Relaxed surfaces of BaTiO3 (P63/mmc)

Miller indices refer to the conventional cell with roughly a = 5.7 Å, c = 14.0 Å. A slab's termination, or an adsorbate's site, needn't be the most stable one. Unless it was free, the lattice is the bulk crystal's, which may come from another functional.

A (11-26) slab with H added as an adsorbate (24 Ba, 1 H, 72 O and 24 Ti atoms, net moment 1 μB), relaxed in RPBE with the first 66 atoms held:
121
Lattice="10.0802 0 0 0 22.4937 0 0 0 23.1387" pbc="T T F"
O 5.374 15.056 5.822
O 9.911 4.335 5.897
Ba 1.898 2.593 6.621
Ba 0.24 6.796 6.669
O 8.608 21.934 6.683
O 3.095 6.428 6.785
Ba 2.975 14.931 6.765
O 1.742 17.232 7.053
O 6.053 12.54 7.235
Ti 8.984 3.791 7.32
O 4.567 9.281 7.329
Ti 6.297 15.054 7.284
O 9.434 2.008 7.427
O 7.35 16.596 7.54
O 0.707 20.433 7.483
O 4.197 1.957 7.647
O 7.803 5.47 7.625
O 0.881 13.172 7.705
Ti 10.012 22.176 7.685
O 9.271 9.086 7.755
Ti 4.982 11.185 7.779
O 5.825 20.555 7.814
Ti 3.431 7.773 7.855
Ti 1.701 18.848 7.898
Ba 7.948 19.298 7.869
Ba 6.576 0.516 8.165
O 1.656 0.699 8.317
Ba 6.938 8.096 8.396
O 3.479 11.896 8.428
O 1.763 8.167 8.522
O 5.026 15.565 8.499
Ba 5.139 4.234 8.582
O 0.029 4.578 8.605
Ba 8.507 12.151 8.633
O 3.283 19.335 8.621
Ba 9.962 15.656 8.683
Ti 3.36 1.331 9.264
O 7.653 3.444 9.3
Ti 1.68 12.578 9.264
O 7.467 14.69 9.3
O 4.207 7.081 9.439
O 9.247 7.1 9.423
Ti 0 8.942 9.402
O 0.833 10.783 9.381
O 5.873 10.802 9.365
O 0.833 18.328 9.439
O 5.873 18.347 9.423
Ti 5.04 20.189 9.402
O 4.207 22.03 9.381
O 9.247 22.049 9.365
O 2.613 3.193 9.504
Ti 8.4 5.305 9.541
O 2.427 14.44 9.504
Ti 6.72 16.552 9.541
Ba 1.68 5.819 10.172
Ba 3.36 17.065 10.172
Ba 0 2.189 10.319
O 4.854 2.189 10.319
O 6.706 5.962 10.348
O 8.414 9.663 10.29
O 0.186 13.436 10.319
Ba 5.04 13.436 10.319
O 8.414 17.208 10.348
O 6.706 20.91 10.29
Ba 3.36 9.806 10.466
Ba 1.68 21.053 10.466
Ti 6.882 10.178 11.149
Ti 8.354 21.276 11.106
O 2.511 1.171 11.187
O 9.297 19.789 11.176
O 4.257 4.834 11.297
O 5.718 8.742 11.266
O 2.621 12.299 11.297
O 0.766 16.035 11.324
O 5.804 16.098 11.266
O 9.304 5.003 11.39
Ti 5.087 6.484 11.356
O 0.819 8.647 11.445
Ti 1.579 14.354 11.447
Ti 3.424 2.949 11.495
O 6.926 12.04 11.523
Ti 10.014 17.866 11.479
O 4.257 19.697 11.495
O 9.259 0.32 11.998
Ba 5.023 0.031 12.199
O 3.35 7.436 12.198
Ba 8.35 7.432 12.209
Ba 0.008 11.346 12.242
O 1.688 18.654 12.165
O 1.568 3.643 12.359
O 3.351 15.027 12.368
Ba 6.694 18.618 12.538
Ti 1.769 8.015 12.899
Ti 5.113 15.43 12.875
Ti 3.098 19.561 12.943
O 7.486 21.117 12.895
Ti 0.207 4.727 12.985
O 5.961 6.489 12.974
O 7.425 10.012 12.972
O 9.133 17.567 12.978
O 4.111 2.477 13.079
Ba 6.578 3.71 13.063
O 0.91 13.707 13.057
O 2.705 21.291 13.215
O 5.799 13.754 13.255
Ba 8.824 15.035 13.373
O 0.653 6.564 13.458
Ti 6.779 11.963 13.472
Ti 8.299 0.177 13.646
O 6.929 1.338 13.636
O 2.256 9.46 13.849
Ba 1.608 1.07 13.904
Ba 3.246 12.671 13.903
O 9.143 3.965 14.028
Ba 5.004 8.753 14.047
O 5.584 16.608 14.077
O 8.292 12.541 14.163
O 5.305 11.235 14.346
O 4.154 18.901 14.339
H 4.503 17.985 14.471
O 9.547 0.279 14.884

A (11-26) slab with H added as an adsorbate (24 Ba, 1 H, 72 O and 24 Ti atoms, net moment 1 μB), relaxed in RPBE with the first 66 atoms held:
121
Lattice="10.0802 0 0 0 22.4937 0 0 0 23.1387" pbc="T T F"
O 5.374 15.056 5.822
O 9.911 4.335 5.897
Ba 1.898 2.593 6.621
Ba 0.24 6.796 6.669
O 8.608 21.934 6.683
O 3.095 6.428 6.785
Ba 2.975 14.931 6.765
O 1.742 17.232 7.053
O 6.053 12.54 7.235
Ti 8.984 3.791 7.32
O 4.567 9.281 7.329
Ti 6.297 15.054 7.284
O 9.434 2.008 7.427
O 7.35 16.596 7.54
O 0.707 20.433 7.483
O 4.197 1.957 7.647
O 7.803 5.47 7.625
O 0.881 13.172 7.705
Ti 10.012 22.176 7.685
O 9.271 9.086 7.755
Ti 4.982 11.185 7.779
O 5.825 20.555 7.814
Ti 3.431 7.773 7.855
Ti 1.701 18.848 7.898
Ba 7.948 19.298 7.869
Ba 6.576 0.516 8.165
O 1.656 0.699 8.317
Ba 6.938 8.096 8.396
O 3.479 11.896 8.428
O 1.763 8.167 8.522
O 5.026 15.565 8.499
Ba 5.139 4.234 8.582
O 0.029 4.578 8.605
Ba 8.507 12.151 8.633
O 3.283 19.335 8.621
Ba 9.962 15.656 8.683
Ti 3.36 1.331 9.264
O 7.653 3.444 9.3
Ti 1.68 12.578 9.264
O 7.467 14.69 9.3
O 4.207 7.081 9.439
O 9.247 7.1 9.423
Ti 0 8.942 9.402
O 0.833 10.783 9.381
O 5.873 10.802 9.365
O 0.833 18.328 9.439
O 5.873 18.347 9.423
Ti 5.04 20.189 9.402
O 4.207 22.03 9.381
O 9.247 22.049 9.365
O 2.613 3.193 9.504
Ti 8.4 5.305 9.541
O 2.427 14.44 9.504
Ti 6.72 16.552 9.541
Ba 1.68 5.819 10.172
Ba 3.36 17.065 10.172
Ba 0 2.189 10.319
O 4.854 2.189 10.319
O 6.706 5.962 10.348
O 8.414 9.663 10.29
O 0.186 13.436 10.319
Ba 5.04 13.436 10.319
O 8.414 17.208 10.348
O 6.706 20.91 10.29
Ba 3.36 9.806 10.466
Ba 1.68 21.053 10.466
Ti 8.373 21.3 11.026
O 9.253 19.82 11.115
O 2.492 1.052 11.198
O 5.75 16.143 11.236
O 4.256 4.788 11.316
O 5.696 8.721 11.321
Ti 6.935 10.121 11.321
O 2.584 12.303 11.308
O 0.807 16.101 11.284
O 9.295 4.897 11.396
Ti 5.1 6.557 11.389
Ti 0.01 17.82 11.412
O 4.272 19.822 11.366
Ti 3.472 3.026 11.481
O 0.853 8.614 11.463
Ti 1.662 14.381 11.494
O 6.856 12.004 11.659
O 1.702 18.794 12.037
O 9.364 0.29 12.064
Ba 5.021 22.433 12.138
O 3.364 7.388 12.2
Ba 8.423 7.395 12.232
Ba 9.962 11.506 12.256
O 3.291 15.008 12.255
O 1.571 3.536 12.373
Ba 6.869 18.577 12.4
Ba 6.657 3.767 12.696
Ti 3.273 19.284 12.821
Ti 1.792 7.958 12.922
O 7.481 21.175 12.924
Ti 0.214 4.637 12.988
O 5.986 6.434 12.986
O 7.621 9.759 12.954
Ti 5.104 15.893 12.971
O 9.285 17.699 12.972
O 4.1 2.395 13.061
O 0.903 13.766 13.086
O 4.214 17.666 13.24
O 5.47 13.91 13.336
O 0.686 6.458 13.437
O 7.025 1.346 13.52
Ti 6.556 12.391 13.51
Ti 8.302 0.176 13.587
O 3.12 20.943 13.593
Ba 1.902 1.001 13.732
Ba 8.947 15.269 13.82
Ba 3.192 12.76 13.9
O 6.528 16.352 13.909
O 9.145 3.866 14.028
O 2.321 9.307 13.963
Ba 5.034 8.767 14.076
O 8.144 12.795 14.189
O 5.313 11.267 14.278
O 9.544 0.279 15.091
H 9.289 0.868 15.818

A (11-26) slab (24 Ba, 72 O and 24 Ti atoms), relaxed in RPBE with the first 66 atoms held:
120
Lattice="10.0802 0 0 0 22.4937 0 0 0 23.1387" pbc="T T F"
O 5.374 15.056 5.822
O 9.911 4.335 5.897
Ba 1.898 2.593 6.621
Ba 0.24 6.796 6.669
O 8.608 21.934 6.683
O 3.095 6.428 6.785
Ba 2.975 14.931 6.765
O 1.742 17.232 7.053
O 6.053 12.54 7.235
Ti 8.984 3.791 7.32
O 4.567 9.281 7.329
Ti 6.297 15.054 7.284
O 9.434 2.008 7.427
O 7.35 16.596 7.54
O 0.707 20.433 7.483
O 4.197 1.957 7.647
O 7.803 5.47 7.625
O 0.881 13.172 7.705
Ti 10.012 22.176 7.685
O 9.271 9.086 7.755
Ti 4.982 11.185 7.779
O 5.825 20.555 7.814
Ti 3.431 7.773 7.855
Ti 1.701 18.848 7.898
Ba 7.948 19.298 7.869
Ba 6.576 0.516 8.165
O 1.656 0.699 8.317
Ba 6.938 8.096 8.396
O 3.479 11.896 8.428
O 1.763 8.167 8.522
O 5.026 15.565 8.499
Ba 5.139 4.234 8.582
O 0.029 4.578 8.605
Ba 8.507 12.151 8.633
O 3.283 19.335 8.621
Ba 9.962 15.656 8.683
Ti 3.36 1.331 9.264
O 7.653 3.444 9.3
Ti 1.68 12.578 9.264
O 7.467 14.69 9.3
O 4.207 7.081 9.439
O 9.247 7.1 9.423
Ti 0 8.942 9.402
O 0.833 10.783 9.381
O 5.873 10.802 9.365
O 0.833 18.328 9.439
O 5.873 18.347 9.423
Ti 5.04 20.189 9.402
O 4.207 22.03 9.381
O 9.247 22.049 9.365
O 2.613 3.193 9.504
Ti 8.4 5.305 9.541
O 2.427 14.44 9.504
Ti 6.72 16.552 9.541
Ba 1.68 5.819 10.172
Ba 3.36 17.065 10.172
Ba 0 2.189 10.319
O 4.854 2.189 10.319
O 6.706 5.962 10.348
O 8.414 9.663 10.29
O 0.186 13.436 10.319
Ba 5.04 13.436 10.319
O 8.414 17.208 10.348
O 6.706 20.91 10.29
Ba 3.36 9.806 10.466
Ba 1.68 21.053 10.466
O 9.28 19.797 11.101
Ti 8.375 21.285 11.068
O 2.529 1.104 11.245
O 5.751 16.13 11.23
O 4.294 4.794 11.342
O 9.344 4.953 11.343
O 2.579 12.283 11.296
O 0.822 16.108 11.267
Ti 5.056 6.439 11.412
O 0.858 8.578 11.405
O 5.656 8.826 11.412
Ti 6.949 10.137 11.362
Ti 0.007 17.842 11.411
O 4.266 19.822 11.385
Ti 1.657 14.405 11.491
Ti 3.402 2.867 11.558
O 6.854 12.01 11.69
O 9.364 0.267 12.001
O 1.707 18.786 12.04
O 3.366 7.351 12.177
O 3.297 14.989 12.238
Ba 5.087 22.417 12.236
O 1.61 3.618 12.334
Ba 8.387 7.366 12.285
Ba 9.956 11.54 12.284
Ba 6.885 18.585 12.407
Ti 3.283 19.251 12.832
Ti 1.794 7.96 12.881
O 7.521 21.125 12.89
Ti 0.23 4.679 12.965
O 5.958 6.438 12.995
O 7.685 9.761 12.968
Ti 5.122 15.889 12.971
O 9.299 17.686 12.974
O 4.126 2.401 13.118
Ba 6.564 3.674 13.074
O 0.904 13.784 13.09
O 4.218 17.633 13.242
O 0.685 6.497 13.441
O 5.46 13.915 13.364
Ti 6.56 12.415 13.542
Ti 8.386 0.144 13.631
O 7.026 1.313 13.635
O 3.139 20.87 13.677
O 2.321 9.34 13.881
Ba 3.189 12.757 13.882
Ba 8.98 15.3 13.897
O 6.553 16.342 13.898
Ba 1.782 0.647 14.013
O 9.117 3.975 13.993
Ba 5.03 8.786 14.07
O 8.153 12.822 14.208
O 5.338 11.275 14.31
O 9.645 0.148 14.887

A (11-26) slab with H added as an adsorbate (30 Ba, 1 H, 90 O and 30 Ti atoms, net moment 0.1 μB), relaxed in r2SCAN with the first 36 atoms held:
151
Lattice="9.9191 0 0 0 22.1334 0 0 0 24.8263" pbc="T T F"
O 0.335 21.704 5.835
O 4.397 9.983 5.916
Ba 9.866 2.288 6.655
O 3.839 6.832 6.73
Ba 6.777 10.022 6.771
Ba 7.938 21.026 6.798
O 4.932 2.182 6.947
O 8.203 12.639 7.054
O 7.498 1.386 7.204
O 0.83 19.126 7.221
Ti 3.505 10.57 7.277
O 9.37 15.787 7.26
Ti 1.242 21.378 7.3
O 2.165 0.879 7.504
O 5.84 4.696 7.523
O 0.851 4.602 7.646
O 9.152 8.627 7.588
O 2.473 12.101 7.569
O 5.728 19.643 7.62
Ti 6.384 2.82 7.671
Ti 5.167 6.387 7.71
O 4.045 15.881 7.728
Ti 9.781 17.648 7.722
Ti 8.293 14.232 7.793
O 6.507 7.628 8.202
Ba 1.892 14.614 8.233
Ba 3.195 3.602 8.287
Ba 1.659 7.234 8.312
O 4.864 11.062 8.411
O 8.294 18.36 8.366
Ba 4.801 22.104 8.425
O 8.307 3.623 8.481
Ba 0.06 10.968 8.476
O 6.708 14.728 8.496
O 9.894 21.944 8.466
Ba 3.321 18.529 8.587
O 2.6 9.611 8.595
Ti 8.325 7.937 8.982
Ti 9.797 4.398 9.129
Ti 4.997 15.573 9.131
Ti 6.471 19.077 9.131
O 2.377 21.013 9.074
O 0.812 17.218 9.235
O 4.237 6.169 9.33
O 9.081 6.232 9.265
O 9.192 13.726 9.334
O 0.789 2.442 9.365
O 5.883 2.445 9.441
O 7.516 9.96 9.365
O 5.78 17.29 9.409
Ti 1.641 0.764 9.52
Ti 3.392 12.054 9.482
O 4.183 13.673 9.512
O 7.34 20.882 9.492
Ba 6.611 12.426 10.072
Ba 8.275 1.325 10.167
O 3.295 1.387 10.207
O 1.692 5.07 10.225
Ba 4.942 8.809 10.22
O 9.728 8.83 10.207
O 1.68 12.461 10.218
O 3.35 16.136 10.29
O 5.12 19.829 10.286
Ba 6.653 5.194 10.39
Ba 9.915 19.834 10.417
Ba 8.273 16.352 10.512
Ti 3.239 5.754 11.011
O 7.488 7.871 10.978
O 4.031 11.288 10.994
O 0.869 0.242 11.148
Ti 4.949 2.15 11.14
O 4.197 3.939 11.087
O 2.583 7.514 11.148
Ti 8.168 9.657 11.095
O 9.103 11.455 11.109
Ti 0.029 13.23 11.136
O 9.07 4.061 11.181
O 0.849 14.97 11.223
Ti 1.803 16.802 11.197
O 7.382 18.902 11.179
O 5.73 0.361 11.301
O 5.948 15.149 11.292
O 2.458 18.571 11.29
Ti 6.731 20.646 11.344
Ba 1.732 10.044 11.698
Ba 3.271 21.164 11.837
Ba 0.031 6.588 11.883
O 6.625 10.28 12.025
Ba 1.604 2.998 12.061
O 4.867 6.596 12.064
O 8.286 13.978 12.078
O 0.233 17.588 12.138
Ba 5.013 17.614 12.107
O 6.639 2.929 12.15
Ba 3.33 13.996 12.172
O 8.265 21.382 12.159
O 5.764 12.718 12.729
Ti 8.273 3.578 12.799
Ti 6.552 14.311 12.8
O 2.658 5.537 12.877
O 4.189 9.14 12.878
O 4.041 1.929 12.971
O 9.14 1.891 12.988
O 9.14 9.22 13.022
O 0.778 12.676 12.976
O 2.434 16.499 12.953
O 0.808 20.22 13.112
O 5.73 20.266 13.062
O 7.606 5.455 13.197
Ti 3.524 7.362 13.187
Ti 4.976 10.846 13.169
Ti 0.06 22.041 13.193
Ti 1.555 18.469 13.389
Ba 6.689 7.942 13.669
O 1.627 0.748 13.847
Ba 5.14 4.386 13.834
O 0.102 4.554 13.845
O 1.677 8.041 13.85
O 3.275 11.67 13.771
Ba 6.669 0.783 13.942
Ba 8.168 11.723 13.934
O 5.143 15.355 13.858
Ba 9.83 15.432 13.885
O 7.424 16.932 14.091
O 3.381 18.855 14.109
Ba 8.233 19.29 14.401
Ti 0.187 8.781 14.485
Ti 1.675 12.152 14.49
Ti 3.305 1.438 14.552
O 5.921 10.518 14.565
Ti 4.709 20.106 14.625
O 4.249 6.835 14.722
O 7.441 14.236 14.658
O 9.063 21.926 14.719
O 7.781 3.547 14.825
O 0.797 17.832 14.838
O 4.034 21.815 14.805
Ti 8.757 5.181 14.985
O 9.12 7.296 15.036
O 0.588 10.592 15.033
Ti 6.451 15.77 15.097
O 2.442 2.869 15.322
O 1.776 13.742 15.258
O 5.019 2.153 15.48
Ba 2.021 5.454 15.499
Ba 3.176 16.244 15.57
Ba 9.903 2.162 15.679
O 5.944 19.704 15.734
H 4.934 2.294 16.423
O 9.634 4.807 16.466
O 5.477 16.202 16.481

A (11-26) slab with H added as an adsorbate (30 Ba, 1 H, 90 O and 30 Ti atoms, net moment 1 μB), relaxed in r2SCAN with the first 36 atoms held:
151
Lattice="9.9191 0 0 0 22.1334 0 0 0 24.8263" pbc="T T F"
O 0.335 21.704 5.835
O 4.397 9.983 5.916
Ba 9.866 2.288 6.655
O 3.839 6.832 6.73
Ba 6.777 10.022 6.771
Ba 7.938 21.026 6.798
O 4.932 2.182 6.947
O 8.203 12.639 7.054
O 7.498 1.386 7.204
O 0.83 19.126 7.221
Ti 3.505 10.57 7.277
O 9.37 15.787 7.26
Ti 1.242 21.378 7.3
O 2.165 0.879 7.504
O 5.84 4.696 7.523
O 0.851 4.602 7.646
O 9.152 8.627 7.588
O 2.473 12.101 7.569
O 5.728 19.643 7.62
Ti 6.384 2.82 7.671
Ti 5.167 6.387 7.71
O 4.045 15.881 7.728
Ti 9.781 17.648 7.722
Ti 8.293 14.232 7.793
O 6.507 7.628 8.202
Ba 1.892 14.614 8.233
Ba 3.195 3.602 8.287
Ba 1.659 7.234 8.312
O 4.864 11.062 8.411
O 8.294 18.36 8.366
Ba 4.801 22.104 8.425
O 8.307 3.623 8.481
Ba 0.06 10.968 8.476
O 6.708 14.728 8.496
O 9.894 21.944 8.466
Ba 3.321 18.529 8.587
O 2.604 9.601 8.591
Ti 8.33 7.952 8.989
Ti 9.8 4.401 9.13
Ti 5.022 15.552 9.107
Ti 6.474 19.071 9.121
O 2.381 21.008 9.059
O 4.237 6.156 9.327
O 9.079 6.232 9.274
O 9.191 13.751 9.326
O 0.785 17.232 9.25
O 0.785 2.44 9.354
O 5.865 2.442 9.449
O 7.52 9.959 9.378
O 5.799 17.282 9.396
Ti 1.635 0.777 9.513
Ti 3.414 12.065 9.477
O 4.182 13.705 9.506
O 7.353 20.845 9.477
Ba 8.282 1.344 10.176
O 3.311 1.409 10.179
O 1.692 5.056 10.229
Ba 4.955 8.831 10.223
O 9.728 8.827 10.208
O 1.73 12.434 10.224
Ba 6.621 12.471 10.175
O 3.341 16.2 10.258
O 5.114 19.814 10.284
Ba 6.648 5.22 10.403
Ba 9.894 19.85 10.373
Ba 8.298 16.314 10.499
Ti 3.226 5.771 11.015
O 7.479 7.882 10.997
O 4.101 11.334 11.01
O 0.883 0.234 11.118
Ti 4.938 2.168 11.144
O 4.209 3.912 11.086
O 2.577 7.515 11.13
Ti 8.173 9.661 11.113
O 9.111 11.445 11.119
O 5.723 0.341 11.227
O 9.067 4.036 11.174
Ti 0.035 13.184 11.162
O 0.918 14.982 11.209
Ti 1.829 16.647 11.234
O 7.383 18.898 11.262
Ti 6.73 20.689 11.325
O 5.891 15.135 11.356
O 2.323 18.589 11.385
Ba 1.756 10.05 11.699
Ba 0.03 6.582 11.885
Ba 3.256 21.274 11.882
O 4.864 6.594 12.046
O 6.649 10.341 12.041
Ba 4.956 17.65 11.983
O 6.627 2.909 12.132
O 8.303 14.087 12.12
O 8.24 21.424 12.085
Ba 1.636 2.981 12.157
Ba 3.381 13.877 12.189
O 0.201 17.496 12.317
Ti 8.282 3.586 12.792
O 4.051 1.83 12.874
O 2.67 5.536 12.866
O 4.226 9.136 12.866
O 5.787 12.843 12.948
Ti 6.657 14.448 12.91
O 2.58 16.411 12.914
O 9.135 1.869 12.995
O 9.144 9.195 13.021
O 0.804 12.616 13.036
O 0.684 20.158 13.078
O 5.804 20.342 13.129
O 7.595 5.424 13.169
Ti 3.539 7.381 13.186
Ti 5.014 10.863 13.203
Ti 1.517 18.542 13.192
Ti 0.031 22.089 13.227
Ba 6.693 7.939 13.682
O 1.576 0.646 13.831
O 0.09 4.555 13.807
O 1.689 8.015 13.837
O 3.309 11.602 13.772
Ba 5.161 4.401 13.862
O 5.992 16.066 13.887
O 3.322 19.036 13.884
Ba 6.673 0.835 13.964
Ba 8.172 11.728 14.018
Ba 0.237 15.239 14.058
Ba 8.117 19.213 14.212
Ti 0.184 8.733 14.481
Ti 1.69 12.016 14.542
O 5.948 10.466 14.589
Ti 4.645 20.107 14.564
Ti 3.523 1.535 14.674
O 4.268 6.847 14.712
O 7.648 14.222 14.725
O 8.984 21.849 14.719
O 7.8 3.528 14.808
O 4.079 21.816 14.939
Ti 8.776 5.155 14.991
O 9.111 7.238 15.024
O 1.131 17.82 14.991
O 2.357 2.901 15.146
O 0.566 10.482 15.092
O 4.969 2.231 15.35
O 8.471 16.945 15.345
H 0.239 17.601 15.345
O 1.771 13.521 15.384
Ti 7.04 15.825 15.443
Ba 2.047 5.44 15.494
O 5.529 19.082 15.648
Ba -0.001 2.117 15.717
Ba 3.833 16.909 15.662
O 9.671 4.751 16.448
O 5.833 15.926 16.692

A (11-26) slab with H added as an adsorbate (30 Ba, 1 H, 90 O and 30 Ti atoms, net moment 1 μB), relaxed in r2SCAN with the first 36 atoms held:
151
Lattice="9.9191 0 0 0 22.1334 0 0 0 24.8263" pbc="T T F"
O 0.335 21.704 5.835
O 4.397 9.983 5.916
Ba 9.866 2.288 6.655
O 3.839 6.832 6.73
Ba 6.777 10.022 6.771
Ba 7.938 21.026 6.798
O 4.932 2.182 6.947
O 8.203 12.639 7.054
O 7.498 1.386 7.204
O 0.83 19.126 7.221
Ti 3.505 10.57 7.277
O 9.37 15.787 7.26
Ti 1.242 21.378 7.3
O 2.165 0.879 7.504
O 5.84 4.696 7.523
O 0.851 4.602 7.646
O 9.152 8.627 7.588
O 2.473 12.101 7.569
O 5.728 19.643 7.62
Ti 6.384 2.82 7.671
Ti 5.167 6.387 7.71
O 4.045 15.881 7.728
Ti 9.781 17.648 7.722
Ti 8.293 14.232 7.793
O 6.507 7.628 8.202
Ba 1.892 14.614 8.233
Ba 3.195 3.602 8.287
Ba 1.659 7.234 8.312
O 4.864 11.062 8.411
O 8.294 18.36 8.366
Ba 4.801 22.104 8.425
O 8.307 3.623 8.481
Ba 0.06 10.968 8.476
O 6.708 14.728 8.496
O 9.894 21.944 8.466
Ba 3.321 18.529 8.587
O 2.601 9.604 8.59
Ti 8.331 7.947 8.99
Ti 9.799 4.404 9.131
Ti 5.012 15.544 9.114
Ti 6.464 19.056 9.132
O 2.378 21.019 9.067
O 0.81 17.22 9.241
O 4.237 6.156 9.329
O 9.084 6.23 9.269
O 9.189 13.74 9.318
O 0.792 2.439 9.359
O 7.519 9.953 9.369
O 5.775 17.287 9.4
Ti 1.642 0.771 9.52
O 5.868 2.429 9.454
Ti 3.396 12.058 9.483
O 4.19 13.685 9.501
O 7.332 20.898 9.472
Ba 6.616 12.429 10.089
Ba 8.293 1.344 10.179
O 3.32 1.401 10.187
O 1.692 5.06 10.23
Ba 4.948 8.822 10.219
O 9.729 8.824 10.207
O 1.711 12.456 10.22
O 3.326 16.144 10.275
O 5.11 19.825 10.287
Ba 6.65 5.226 10.414
Ba 0.001 19.844 10.395
Ba 8.253 16.347 10.533
Ti 3.223 5.778 11.013
O 7.49 7.868 10.989
O 4.057 11.294 11.003
O 0.886 0.248 11.132
Ti 4.938 2.171 11.144
O 4.206 3.912 11.086
O 2.575 7.518 11.128
Ti 8.172 9.664 11.106
O 9.108 11.433 11.122
Ti 0.024 13.218 11.139
Ti 1.792 16.767 11.146
O 9.059 4.06 11.179
O 0.841 15.01 11.228
O 7.375 18.917 11.158
O 5.732 0.335 11.274
O 5.901 15.147 11.294
O 2.419 18.569 11.287
Ti 6.734 20.695 11.288
Ba 1.736 10.062 11.708
Ba 0.027 6.595 11.888
Ba 3.262 21.207 11.876
O 6.633 10.289 12.029
O 6.624 2.921 12.141
Ba 1.636 2.993 12.143
O 4.859 6.596 12.056
O 8.241 13.989 12.1
O 0.187 17.605 12.147
Ba 4.992 17.623 12.06
O 8.248 21.377 12.12
Ba 3.317 13.976 12.17
Ti 8.283 3.58 12.796
O 5.758 12.728 12.767
Ti 6.541 14.33 12.804
O 4.057 1.851 12.878
O 2.658 5.552 12.87
O 4.196 9.14 12.868
O 2.425 16.517 12.937
O 9.139 1.896 12.983
O 9.139 9.225 13.032
O 0.768 12.687 13.026
O 0.788 20.199 13.078
O 7.587 5.455 13.204
Ti 3.532 7.373 13.192
Ti 4.97 10.858 13.169
O 5.782 20.241 13.162
Ti 0.105 22.057 13.226
Ti 1.51 18.441 13.304
Ba 6.692 7.951 13.675
O 0.082 4.567 13.817
O 1.685 8.053 13.848
O 3.263 11.656 13.77
O 7.351 16.918 13.817
O 1.61 0.69 13.852
Ba 6.692 0.805 13.945
Ba 5.153 4.379 13.893
Ba 8.157 11.74 13.946
O 5.075 15.365 13.887
Ba 9.834 15.388 13.858
O 3.392 18.92 14.045
Ba 8.293 19.264 14.143
Ti 0.19 8.787 14.492
Ti 1.674 12.159 14.518
Ti 3.505 1.528 14.644
O 5.917 10.522 14.565
Ti 4.68 20.058 14.614
O 4.26 6.852 14.721
O 7.413 14.336 14.707
O 9.04 21.89 14.714
O 7.792 3.533 14.811
O 0.82 17.806 14.807
O 4.06 21.726 14.826
Ti 8.753 5.172 14.984
O 9.132 7.292 15.039
Ti 6.429 15.904 14.993
O 2.41 2.947 15.11
O 0.583 10.588 15.057
O 1.808 13.767 15.272
O 4.97 2.123 15.373
Ba 2.015 5.48 15.492
Ba 3.113 16.26 15.514
Ba 0.014 2.147 15.678
O 5.838 19.346 15.878
H 5.749 18.395 16.173
O 5.53 16.697 16.309
O 9.644 4.783 16.453
